Relaxed structures: Fdd2 Sr3P4(110) on I-42d CuInS2(110)

2 cells of Sr3P4(110) on 3 of CuInS2(110), with [001] along [001]; the film is strained by +3.8% and −4.9% in the plane and +0.9% along its normal. The learned potential PET-MAD placed the film on the substrate, for up to three pairs of terminations. DFT then relaxed up to 6 Å on each side of the interface, with the rest of the substrate held and the rest of the film rigid, and the same atoms of each slab alone.

The interface (36 Cu, 36 In, 64 P, 72 S and 48 Sr atoms), relaxed in r2SCAN+rVV10:
256
Lattice="-9.0945 6.3681 0 -2.1414 -12.7362 0 0 0 57.6" pbc="T T F"
S -10.19 -2.599 6.557
S -3.413 -2.599 6.557
S -5.731 3.769 6.557
S -3.217 -11.893 6.681
S -5.534 -5.525 6.681
S -7.852 0.843 6.681
In -7.569 -6.739 7.289
In -9.886 -0.371 7.289
In -3.109 -0.371 7.289
Cu -2.995 -9.752 7.357
Cu -5.313 -3.384 7.357
Cu -7.631 2.984 7.357
Cu -6.86 -9.424 8.539
Cu -9.178 -3.056 8.539
Cu -2.401 -3.056 8.539
S -4.576 -8.82 8.626
S -6.894 -2.452 8.626
S -9.212 3.916 8.626
In -11.169 -6.338 8.706
In -4.392 -6.338 8.706
In -6.71 0.03 8.706
S -8.906 -5.392 8.846
S -2.13 -5.392 8.846
S -4.447 0.976 8.846
S -7.78 -8.672 10.531
S -10.098 -2.304 10.531
S -3.321 -2.304 10.531
In -3.325 -9.557 10.641
Cu -7.829 -6.369 10.641
In -5.642 -3.189 10.641
Cu -10.147 -0.001 10.641
Cu -3.37 -0.001 10.641
In -7.96 3.179 10.641
S -5.645 -5.664 10.766
S -7.963 0.704 10.766
S -1.186 0.704 10.766
S -9.049 -5.665 12.477
S -2.272 -5.665 12.477
S -4.59 0.704 12.477
Cu -4.459 -6.368 12.59
In -9.006 -3.184 12.59
In -2.229 -3.184 12.59
Cu -6.777 0 12.59
Cu 0 0 12.59
In -4.547 3.184 12.59
S -4.372 -8.664 12.703
S -6.69 -2.296 12.703
S -9.008 4.072 12.703
S -3.213 -11.848 14.421
S -5.531 -5.48 14.421
S -7.849 0.888 14.421
Cu -3.3 -9.552 14.534
In -7.847 -6.368 14.534
In -1.071 -6.368 14.534
Cu -5.618 -3.184 14.534
In -3.388 0 14.534
Cu -7.936 3.184 14.534
S -10.208 -2.481 14.647
S -3.431 -2.48 14.647
S -5.749 3.888 14.647
S -4.502 -8.849 16.364
S -6.819 -2.481 16.364
S -9.137 3.888 16.364
In -4.459 -6.368 16.477
Cu -9.006 -3.184 16.477
Cu -2.229 -3.184 16.477
In -6.777 0 16.477
In 0 0 16.477
Cu -4.547 3.184 16.477
S -8.919 -5.48 16.59
S -2.143 -5.48 16.59
S -4.46 0.888 16.59
S -7.761 -8.664 18.308
S -10.078 -2.296 18.308
S -3.302 -2.296 18.308
In -3.3 -9.552 18.421
Cu -7.847 -6.368 18.421
Cu -1.071 -6.368 18.421
In -5.618 -3.184 18.421
Cu -3.388 0 18.421
In -7.936 3.184 18.421
S -5.661 -5.665 18.534
S -7.978 0.704 18.534
S -1.202 0.704 18.534
S -9.049 -5.665 20.251
S -2.272 -5.665 20.251
S -4.59 0.704 20.251
Cu -4.459 -6.368 20.364
In -9.006 -3.184 20.364
In -2.229 -3.184 20.364
Cu -6.777 0 20.364
Cu 0 0 20.364
In -4.547 3.184 20.364
S -4.372 -8.664 20.477
S -6.69 -2.296 20.477
S -9.008 4.072 20.477
S -3.213 -11.848 22.195
S -5.531 -5.48 22.195
S -7.849 0.888 22.195
Cu -3.3 -9.552 22.308
In -7.847 -6.368 22.308
In -1.071 -6.368 22.308
Cu -5.618 -3.184 22.308
In -3.388 0 22.308
Cu -7.936 3.184 22.308
S -10.208 -2.481 22.421
S -3.431 -2.48 22.421
S -5.749 3.888 22.421
S -6.893 -2.407 24.038
S -4.511 -8.913 24.129
In -4.444 -6.454 24.209
In -0.014 -0.012 24.239
S -9.128 3.876 24.155
S -2.167 -5.455 24.332
Cu -9.045 -3.224 24.271
Cu -2.233 -3.147 24.276
In -6.779 0.075 24.26
Cu -4.576 3.159 24.285
S -8.917 -5.514 24.361
S -4.439 0.842 24.427
In -5.624 -3.064 26.014
Cu -1.091 -6.388 26.089
S -10.097 -2.3 26.072
In -3.282 -9.643 26.216
S -7.693 -8.775 26.177
Cu -7.827 -6.475 26.168
S -5.686 -5.545 26.227
S -3.271 -2.352 26.165
S -1.287 0.617 26.265
S -8.016 0.801 26.309
In -7.933 3.342 26.263
Cu -3.538 -0.048 26.397
Cu -3.943 -6.156 27.438
Cu -6.495 -0.172 27.584
S -4.515 -8.347 27.883
S -9.036 -5.586 27.876
Cu -11.114 -6.418 28.101
S -6.784 -2.37 28.071
S -1.885 -5.913 28.162
In -2.545 -3.585 28.257
In -9.3 -3.183 28.297
S -9.281 4.02 28.338
S -4.573 0.483 28.441
In -4.374 3.014 28.405
P -2.744 -10.969 29.351
P -7.916 -7.881 29.44
Sr -6.633 -5.142 29.37
Sr -2.218 -0.673 29.935
Sr -7.384 2.307 30.007
Sr -2.612 -8.02 30.128
P -4.075 -3.588 30.566
P -4.2 -10.579 30.947
P -8.812 -2.591 30.856
Sr -6.006 -1.212 30.879
P -8.857 -0.319 30.948
P -4.251 -5.707 31.051
P -8.994 -7.675 31.265
Sr -6.211 -8.605 31.91
Sr -10.484 -5.167 31.867
Sr -1.7 -4.671 32.147
P -3.506 -2.258 32.362
P -5.84 1.356 32.585
P -1.366 -1.76 32.704
P -7.967 0.761 32.72
P -3.447 -9.51 32.847
P -8.013 -6.432 32.897
Sr -5.369 -4.889 33.726
Sr -9.762 -1.749 33.72
Sr -2.983 0.688 33.704
Sr -7.549 3.776 33.803
P -2.444 -10.577 34.526
P -7.009 -7.451 34.583
P -2.583 -5.866 34.82
P -7.112 -2.7 34.845
Sr -4.317 -8.405 35.585
Sr -8.864 -5.221 35.585
Sr -2.114 -2.866 35.575
Sr -6.661 0.318 35.575
P -3.878 -5.342 36.525
P -8.426 -2.158 36.525
P -3.841 -0.436 36.514
P -3.967 1.787 36.543
P -8.388 2.748 36.514
P -8.514 4.971 36.543
Sr -1.187 -6.357 37.439
Sr -5.734 -3.173 37.439
Sr -1.253 0.81 37.439
Sr -5.801 3.994 37.439
P -5.224 -9.68 38.327
P -3.09 -9.058 38.344
P -9.771 -6.496 38.327
P -7.638 -5.874 38.344
P -3.032 -4.131 38.34
P -7.58 -0.947 38.34
Sr -4.768 -6.649 39.292
Sr -9.315 -3.465 39.292
Sr -4.852 0.485 39.287
Sr -9.399 3.67 39.287
P -2.087 -5.182 40.042
P -6.634 -1.998 40.042
P -2.149 -0.463 40.386
P -6.697 2.721 40.386
Sr -3.831 -10.157 41.134
Sr -8.378 -6.973 41.134
Sr -3.893 -2.96 41.143
Sr -8.44 0.224 41.143
P -5.558 -7.727 42.072
P -5.684 -5.504 42.102
P -10.105 -4.543 42.072
P -10.231 -2.32 42.102
P -3.454 0.103 42.084
P -8.001 3.287 42.084
Sr -2.97 -6.481 42.998
Sr -7.517 -3.297 42.998
Sr -0.763 -0.912 42.998
Sr -5.31 2.272 42.998
P -4.799 -4.235 43.886
P -2.666 -3.613 43.903
P -9.347 -1.051 43.886
P -7.213 -0.429 43.903
P -2.608 1.314 43.899
P -7.155 4.498 43.899
Sr -2.022 -9.989 44.845
Sr -6.569 -6.805 44.845
Sr -4.344 -1.203 44.851
Sr -8.891 1.981 44.851
P -1.662 0.263 45.6
P -6.209 3.447 45.6
P -3.884 -7.796 45.884
P -8.431 -4.612 45.884
Sr -5.602 -10.265 46.714
Sr -10.149 -7.081 46.714
Sr -3.43 -4.776 46.662
Sr -7.977 -1.592 46.662
P -5.21 -7.203 47.571
P -9.757 -4.019 47.571
P -0.748 -3.287 47.7
P -5.082 -2.336 47.699
P -5.295 -0.103 47.7
P -9.629 0.848 47.699
Sr -2.473 -0.945 48.339
Sr -7.02 2.239 48.339
Sr -2.551 -8.221 48.55
Sr -7.098 -5.037 48.55
P -4.462 -5.967 49.416
P -9.009 -2.783 49.416
P -4.511 -10.961 49.528
P -9.058 -7.777 49.528
P -4.471 0.985 49.602
P -9.018 4.169 49.602
Sr -1.8 -4.729 50.246
Sr -6.347 -1.545 50.246
Sr -6.047 -8.493 50.339
Sr -10.594 -5.309 50.339
P -3.53 -7.006 51.094
P -8.077 -3.822 51.094

The strained slab of Fdd2 Sr3P4(110) alone (64 P and 48 Sr atoms), relaxed in r2SCAN+rVV10:
112
Lattice="-9.0945 6.3681 0 -2.1414 -12.7362 0 0 0 35.84" pbc="T T F"
P -3.106 -11.262 7.047
P -7.65 -8.075 7.045
Sr -2.571 -8.373 7.762
Sr -7.121 -5.184 7.764
Sr -2.522 -0.886 7.868
Sr -7.062 2.299 7.867
P -4.274 -3.548 8.536
P -8.82 -0.361 8.533
P -4.292 -5.795 8.591
P -8.838 -2.609 8.589
P -4.408 -10.693 8.694
P -8.953 -7.508 8.693
Sr -6.181 -8.527 9.589
Sr -10.738 -5.357 9.593
Sr -1.769 -4.76 9.784
Sr -6.317 -1.576 9.785
P -3.529 -2.396 10.42
P -1.354 -1.85 10.393
P -8.076 0.788 10.419
P -5.9 1.333 10.394
P -3.519 -9.599 10.549
P -8.067 -6.414 10.549
Sr -5.307 -5.019 11.414
Sr -9.855 -1.837 11.412
Sr -3.019 0.644 11.463
Sr -7.563 3.826 11.463
P -2.491 -10.629 12.264
P -7.037 -7.444 12.263
P -2.586 -5.932 12.544
P -7.134 -2.748 12.544
Sr -4.348 -8.446 13.29
Sr -8.896 -5.262 13.29
Sr -2.145 -2.907 13.28
Sr -6.692 0.277 13.28
P -3.909 -5.383 14.23
P -8.457 -2.199 14.23
P -3.872 -0.477 14.219
P -3.998 1.746 14.248
P -8.419 2.707 14.219
P -8.546 4.93 14.248
Sr -1.218 -6.398 15.144
Sr -5.766 -3.214 15.144
Sr -1.284 0.769 15.144
Sr -5.832 3.953 15.144
P -5.255 -9.721 16.032
P -3.121 -9.099 16.049
P -9.802 -6.537 16.032
P -7.669 -5.915 16.049
P -3.063 -4.172 16.045
P -7.611 -0.988 16.045
Sr -4.799 -6.689 16.997
Sr -9.347 -3.505 16.997
Sr -4.883 0.445 16.992
Sr -9.43 3.629 16.992
P -2.118 -5.223 17.747
P -6.665 -2.039 17.747
P -2.18 -0.504 18.091
P -6.728 2.68 18.091
Sr -3.862 -10.198 18.839
Sr -8.409 -7.014 18.839
Sr -3.924 -3.001 18.848
Sr -8.471 0.183 18.848
P -5.589 -7.768 19.777
P -5.715 -5.545 19.806
P -10.136 -4.584 19.777
P -10.262 -2.361 19.806
P -3.485 0.062 19.789
P -8.032 3.246 19.789
Sr -3.001 -6.522 20.703
Sr -7.549 -3.338 20.703
Sr -0.794 -0.953 20.703
Sr -5.341 2.231 20.703
P -4.831 -4.276 21.591
P -2.697 -3.654 21.608
P -9.378 -1.092 21.591
P -7.244 -0.47 21.608
P -2.639 1.274 21.604
P -7.186 4.458 21.604
Sr -2.053 -10.03 22.55
Sr -6.6 -6.846 22.55
Sr -4.375 -1.244 22.556
Sr -8.922 1.94 22.556
P -1.693 0.222 23.305
P -6.24 3.406 23.305
P -3.915 -7.837 23.589
P -8.462 -4.652 23.589
Sr -3.461 -4.817 24.367
Sr -8.008 -1.633 24.367
Sr -3.491 2.431 24.419
Sr -8.039 5.615 24.419
P -5.241 -7.244 25.276
P -9.788 -4.06 25.276
P -0.779 -3.328 25.405
P -5.113 -2.377 25.404
P -5.326 -0.144 25.405
P -9.66 0.807 25.404
Sr -2.504 -0.986 26.044
Sr -7.051 2.198 26.044
Sr -2.582 -8.262 26.255
Sr -7.129 -5.078 26.255
P -4.493 -6.008 27.121
P -9.04 -2.824 27.121
P -4.542 -11.002 27.233
P -9.089 -7.817 27.233
P -4.502 0.944 27.307
P -9.049 4.128 27.307
Sr -6.078 -8.534 28.044
Sr -10.625 -5.349 28.044
Sr -1.831 -4.769 27.951
Sr -6.378 -1.585 27.951
P -3.561 -7.047 28.799
P -8.108 -3.863 28.799
